Relaxed structures: P63/mmc WSe2(0001) on Pmc21 ScAlN2(100) [wurtzite (11-20)]

6 cells of WSe2(0001) on 2 of ScAlN2(100), with [1-100] along [010]; the film is strained by +3.5% and −0.3% in the plane and −0.5% along its normal. The learned potential PET-MAD placed the film on the substrate, for up to three pairs of terminations. DFT then relaxed up to 6 Å on each side of the interface, with the rest of the substrate held and the rest of the film rigid, and the same atoms of each slab alone.

The interface (24 Al, 48 N, 24 Sc, 48 Se and 24 W atoms), relaxed in r2SCAN+rVV10:
168
Lattice="0 5.9155 0 -9.8678 0 0 0 0 57.6" pbc="T T F"
N -7.95 2.082 6.663
N -3.016 2.082 6.663
N -5.483 3.836 6.663
N -0.549 3.836 6.663
Al -9.702 2.229 6.972
Al -4.768 2.229 6.972
Al -7.235 3.689 6.972
Al -2.301 3.689 6.972
Sc -7.413 1.004 8.28
Sc -2.479 1.004 8.28
Sc -4.945 4.914 8.281
Sc -0.011 4.914 8.281
N -5.269 1.103 8.367
N -0.335 1.103 8.367
N -7.736 4.816 8.367
N -2.802 4.816 8.367
Al -9.78 2.025 10.021
Al -4.846 2.025 10.021
N -7.897 2.114 9.97
N -2.963 2.114 9.97
N -5.431 3.802 9.969
N -0.497 3.802 9.969
Al -7.314 3.891 10.021
Al -2.38 3.891 10.021
Sc -7.404 1.038 11.649
Sc -2.47 1.038 11.649
N -5.242 1.085 11.649
N -0.308 1.085 11.649
N -7.709 4.83 11.649
N -2.775 4.83 11.649
Sc -4.937 4.878 11.649
Sc -0.003 4.878 11.649
Al -9.776 2.013 13.309
Al -4.842 2.013 13.309
N -7.898 2.132 13.309
N -2.964 2.132 13.309
N -5.431 3.784 13.309
N -0.497 3.784 13.309
Al -7.309 3.903 13.309
Al -2.375 3.903 13.309
Sc -7.404 1.038 14.97
Sc -2.47 1.038 14.97
N -5.242 1.085 14.97
N -0.308 1.085 14.97
N -7.709 4.83 14.97
N -2.775 4.83 14.97
Sc -4.937 4.878 14.97
Sc -0.003 4.878 14.97
Al -9.776 2.013 16.631
Al -4.842 2.013 16.631
N -7.898 2.132 16.631
N -2.964 2.132 16.631
N -5.431 3.784 16.631
N -0.497 3.784 16.631
Al -7.309 3.903 16.631
Al -2.375 3.903 16.631
Sc -7.404 1.038 18.292
Sc -2.47 1.038 18.292
N -5.242 1.085 18.292
N -0.308 1.085 18.292
N -7.709 4.83 18.292
N -2.775 4.83 18.292
Sc -4.937 4.878 18.292
Sc -0.003 4.878 18.292
Al -9.776 2.013 19.953
Al -4.842 2.013 19.953
N -7.898 2.132 19.953
N -2.964 2.132 19.953
N -5.431 3.784 19.953
N -0.497 3.784 19.953
Al -7.309 3.903 19.953
Al -2.375 3.903 19.953
Sc -7.434 1.034 21.632
Sc -2.469 1.026 21.614
N -5.274 1.077 21.572
N -0.304 1.078 21.588
N -7.716 4.821 21.599
N -2.796 4.827 21.588
Sc -4.965 4.875 21.636
Sc -0.006 4.871 21.628
Al -4.871 1.974 23.231
Al -2.397 3.901 23.239
Al -9.807 1.978 23.274
N -7.915 2.111 23.346
N -2.99 2.122 23.278
N -5.458 3.763 23.326
N -0.51 3.773 23.305
Al -7.349 3.913 23.282
N -5.279 0.907 24.746
N -0.47 0.951 24.765
N -2.84 4.907 24.783
N -7.837 4.957 24.789
Sc -2.541 0.996 24.922
Sc -7.37 0.989 24.962
Sc -4.907 4.835 24.958
Sc -0.082 4.894 24.952
Se -0.971 3.865 27.847
Se -9.19 0.906 27.873
Se -5.974 0.91 27.894
Se -2.651 0.912 27.867
Se -7.576 3.86 27.885
Se -4.327 3.866 27.86
W -9.213 2.858 29.533
W -5.95 2.861 29.546
W -2.645 2.884 29.485
W -4.307 5.826 29.51
W -0.987 5.827 29.499
W -7.585 5.807 29.56
Se -2.644 0.92 31.133
Se -1.009 3.871 31.148
Se -9.238 0.901 31.183
Se -5.929 0.898 31.19
Se -7.585 3.849 31.202
Se -4.279 3.87 31.156
Se -9.223 2.832 34.41
Se -5.934 2.832 34.41
Se -2.644 2.832 34.41
Se -7.578 5.79 34.41
Se -4.289 5.79 34.41
Se -1 5.79 34.41
W -9.223 0.873 36.059
W -5.933 0.873 36.059
W -2.644 0.873 36.059
W -7.578 3.831 36.059
W -4.289 3.831 36.059
W -1 3.831 36.059
Se -9.223 2.832 37.708
Se -5.934 2.832 37.708
Se -2.644 2.832 37.708
Se -7.578 5.79 37.708
Se -4.289 5.79 37.708
Se -1 5.79 37.708
Se -9.231 0.879 40.926
Se -5.942 0.879 40.926
Se -2.653 0.879 40.926
Se -7.586 3.837 40.926
Se -4.297 3.837 40.926
Se -1.008 3.837 40.926
W -9.231 2.837 42.575
W -5.942 2.837 42.575
W -2.653 2.837 42.575
W -7.587 5.795 42.575
W -4.297 5.795 42.575
W -1.008 5.795 42.575
Se -9.231 0.878 44.224
Se -5.942 0.878 44.224
Se -2.653 0.878 44.224
Se -7.587 3.836 44.224
Se -4.297 3.836 44.224
Se -1.008 3.836 44.224
Se -9.227 2.797 47.554
Se -5.938 2.797 47.554
Se -2.649 2.797 47.554
Se -7.583 5.755 47.554
Se -4.293 5.755 47.554
Se -1.004 5.755 47.554
W -9.227 0.838 49.196
W -5.938 0.838 49.196
W -2.649 0.838 49.196
W -7.583 3.796 49.196
W -4.293 3.796 49.196
W -1.004 3.796 49.196
Se -9.225 2.798 50.842
Se -5.936 2.798 50.842
Se -2.646 2.798 50.842
Se -7.58 5.756 50.842
Se -4.291 5.756 50.842
Se -1.002 5.756 50.842

The strained slab of P63/mmc WSe2(0001) alone (48 Se and 24 W atoms), relaxed in r2SCAN+rVV10:
72
Lattice="0 5.9155 0 -9.8678 0 0 0 0 38.4" pbc="T T F"
Se -9.197 0.865 7.676
Se -5.909 0.866 7.675
Se -2.619 0.866 7.675
Se -7.553 3.824 7.675
Se -4.264 3.825 7.675
Se -0.975 3.824 7.676
W -9.198 2.825 9.322
W -5.909 2.826 9.322
W -2.62 2.825 9.322
W -7.554 5.784 9.322
W -4.265 5.785 9.322
W -0.976 5.784 9.322
Se -9.198 0.866 10.967
Se -5.909 0.867 10.967
Se -2.62 0.866 10.967
Se -7.553 3.824 10.967
Se -4.265 3.825 10.966
Se -0.975 3.824 10.966
Se -9.207 2.74 14.293
Se -5.917 2.74 14.293
Se -2.628 2.74 14.293
Se -7.562 5.698 14.293
Se -4.273 5.698 14.293
Se -0.983 5.698 14.293
W -9.206 0.781 15.942
W -5.917 0.781 15.942
W -2.628 0.781 15.942
W -7.562 3.739 15.942
W -4.272 3.739 15.942
W -0.983 3.739 15.942
Se -9.207 2.74 17.591
Se -5.917 2.74 17.591
Se -2.628 2.74 17.591
Se -7.562 5.698 17.591
Se -4.273 5.698 17.591
Se -0.983 5.698 17.591
Se -9.215 0.787 20.809
Se -5.925 0.787 20.809
Se -2.636 0.787 20.809
Se -7.57 3.745 20.809
Se -4.281 3.745 20.809
Se -0.992 3.745 20.809
W -9.215 2.745 22.458
W -5.926 2.745 22.458
W -2.636 2.745 22.458
W -7.57 5.703 22.458
W -4.281 5.703 22.458
W -0.992 5.703 22.458
Se -9.215 0.786 24.108
Se -5.926 0.786 24.108
Se -2.636 0.786 24.108
Se -7.57 3.744 24.108
Se -4.281 3.744 24.108
Se -0.992 3.744 24.108
Se -9.211 2.705 27.437
Se -5.922 2.705 27.437
Se -2.632 2.705 27.437
Se -7.566 5.663 27.437
Se -4.277 5.663 27.437
Se -0.988 5.663 27.437
W -9.211 0.746 29.079
W -5.922 0.746 29.079
W -2.632 0.746 29.079
W -7.566 3.704 29.079
W -4.277 3.704 29.079
W -0.988 3.704 29.079
Se -9.209 2.706 30.725
Se -5.919 2.706 30.725
Se -2.63 2.706 30.725
Se -7.564 5.664 30.725
Se -4.275 5.664 30.725
Se -0.985 5.664 30.725

The interface (24 Al, 48 N, 24 Sc, 48 Se and 24 W atoms), relaxed in r2SCAN+rVV10:
168
Lattice="0 5.9155 0 -9.8678 0 0 0 0 57.6" pbc="T T F"
Sc -7.434 1.011 6.73
Sc -2.5 1.011 6.73
Sc -4.967 4.91 6.731
Sc -0.033 4.91 6.731
N -5.326 0.983 6.865
N -0.392 0.983 6.865
N -7.79 4.938 6.865
N -2.856 4.938 6.865
Al -9.816 1.985 8.41
Al -4.882 1.985 8.41
N -7.916 2.125 8.367
N -2.982 2.125 8.367
N -5.446 3.794 8.368
N -0.512 3.794 8.368
Al -7.347 3.933 8.409
Al -2.413 3.933 8.409
Sc -7.414 1.039 10.07
Sc -2.48 1.039 10.07
N -5.247 1.086 10.096
N -0.313 1.086 10.096
N -7.714 4.832 10.096
N -2.78 4.832 10.096
Sc -4.944 4.878 10.072
Sc -0.01 4.878 10.072
Al -9.776 2.013 11.734
Al -4.842 2.013 11.734
N -7.898 2.132 11.734
N -2.964 2.132 11.734
N -5.431 3.784 11.734
N -0.497 3.784 11.734
Al -7.309 3.903 11.734
Al -2.375 3.903 11.734
Sc -7.404 1.038 13.395
Sc -2.47 1.038 13.395
N -5.242 1.085 13.395
N -0.308 1.085 13.395
N -7.709 4.83 13.395
N -2.775 4.83 13.395
Sc -4.937 4.878 13.395
Sc -0.003 4.878 13.395
Al -9.776 2.013 15.056
Al -4.842 2.013 15.056
N -7.898 2.132 15.056
N -2.964 2.132 15.056
N -5.431 3.784 15.056
N -0.497 3.784 15.056
Al -7.309 3.903 15.056
Al -2.375 3.903 15.056
Sc -7.404 1.038 16.717
Sc -2.47 1.038 16.717
N -5.242 1.085 16.717
N -0.308 1.085 16.717
N -7.709 4.83 16.717
N -2.775 4.83 16.717
Sc -4.937 4.878 16.717
Sc -0.003 4.878 16.717
Al -9.776 2.013 18.378
Al -4.842 2.013 18.378
N -7.898 2.132 18.378
N -2.964 2.132 18.378
N -5.431 3.784 18.378
N -0.497 3.784 18.378
Al -7.309 3.903 18.378
Al -2.375 3.903 18.378
Sc -7.404 1.038 20.038
Sc -2.47 1.038 20.038
N -5.242 1.085 20.038
N -0.308 1.085 20.038
N -7.709 4.83 20.038
N -2.775 4.83 20.038
Sc -4.937 4.878 20.038
Sc -0.003 4.878 20.038
Al -9.772 2.027 21.675
Al -4.84 2.024 21.67
N -7.887 2.113 21.708
N -2.958 2.114 21.704
N -5.42 3.801 21.705
N -0.491 3.801 21.704
Al -7.304 3.888 21.668
Al -2.374 3.889 21.676
N -5.267 1.092 23.32
N -0.329 1.097 23.322
N -7.729 4.817 23.313
N -2.802 4.821 23.327
Sc -7.424 1.002 23.405
Sc -2.464 1.005 23.39
Sc -4.947 4.91 23.398
Sc -0.008 4.911 23.394
Al -4.746 2.198 24.727
Al -7.26 3.697 24.73
Al -9.74 2.188 24.782
Al -2.292 3.745 24.776
N -7.969 2.082 25.012
N -2.978 2.106 24.992
N -5.491 3.797 24.991
N -0.523 3.841 25.006
Se -0.573 1.513 27.799
Se -8.764 4.487 27.83
Se -2.274 4.478 27.819
Se -7.121 1.521 27.894
Se -3.94 1.519 27.886
Se -5.529 4.519 27.918
W -0.583 3.487 29.436
W -8.801 0.529 29.484
W -2.239 0.532 29.463
W -7.161 3.482 29.532
W -3.889 3.483 29.516
W -5.527 0.527 29.585
Se -0.593 1.54 31.095
Se -8.838 4.485 31.126
Se -2.21 4.491 31.107
Se -7.197 1.525 31.189
Se -3.843 1.527 31.172
Se -5.519 4.463 31.202
Se -8.815 0.51 34.379
Se -5.526 0.51 34.379
Se -2.237 0.51 34.379
Se -7.17 3.467 34.379
Se -3.881 3.467 34.379
Se -0.592 3.467 34.379
W -7.17 1.509 36.027
W -3.881 1.509 36.027
W -0.592 1.509 36.027
W -8.815 4.467 36.027
W -5.526 4.467 36.027
W -2.236 4.467 36.027
Se -8.815 0.51 37.676
Se -5.526 0.51 37.676
Se -2.237 0.51 37.676
Se -7.171 3.468 37.676
Se -3.881 3.468 37.676
Se -0.592 3.468 37.676
Se -7.179 1.514 40.895
Se -3.889 1.514 40.895
Se -0.6 1.514 40.895
Se -8.823 4.472 40.895
Se -5.534 4.472 40.895
Se -2.245 4.472 40.895
W -8.823 0.515 42.544
W -5.534 0.515 42.544
W -2.245 0.515 42.544
W -7.179 3.473 42.544
W -3.889 3.473 42.544
W -0.6 3.473 42.544
Se -7.179 1.514 44.193
Se -3.89 1.514 44.193
Se -0.6 1.514 44.193
Se -8.823 4.472 44.193
Se -5.534 4.472 44.193
Se -2.245 4.472 44.193
Se -8.819 0.475 47.522
Se -5.53 0.475 47.522
Se -2.241 0.475 47.522
Se -7.175 3.433 47.522
Se -3.886 3.433 47.522
Se -0.596 3.433 47.522
W -7.175 1.474 49.164
W -3.886 1.474 49.164
W -0.597 1.474 49.164
W -8.82 4.432 49.164
W -5.53 4.432 49.164
W -2.241 4.432 49.164
Se -8.817 0.476 50.81
Se -5.528 0.476 50.81
Se -2.239 0.476 50.81
Se -7.173 3.433 50.81
Se -3.883 3.433 50.81
Se -0.594 3.433 50.81
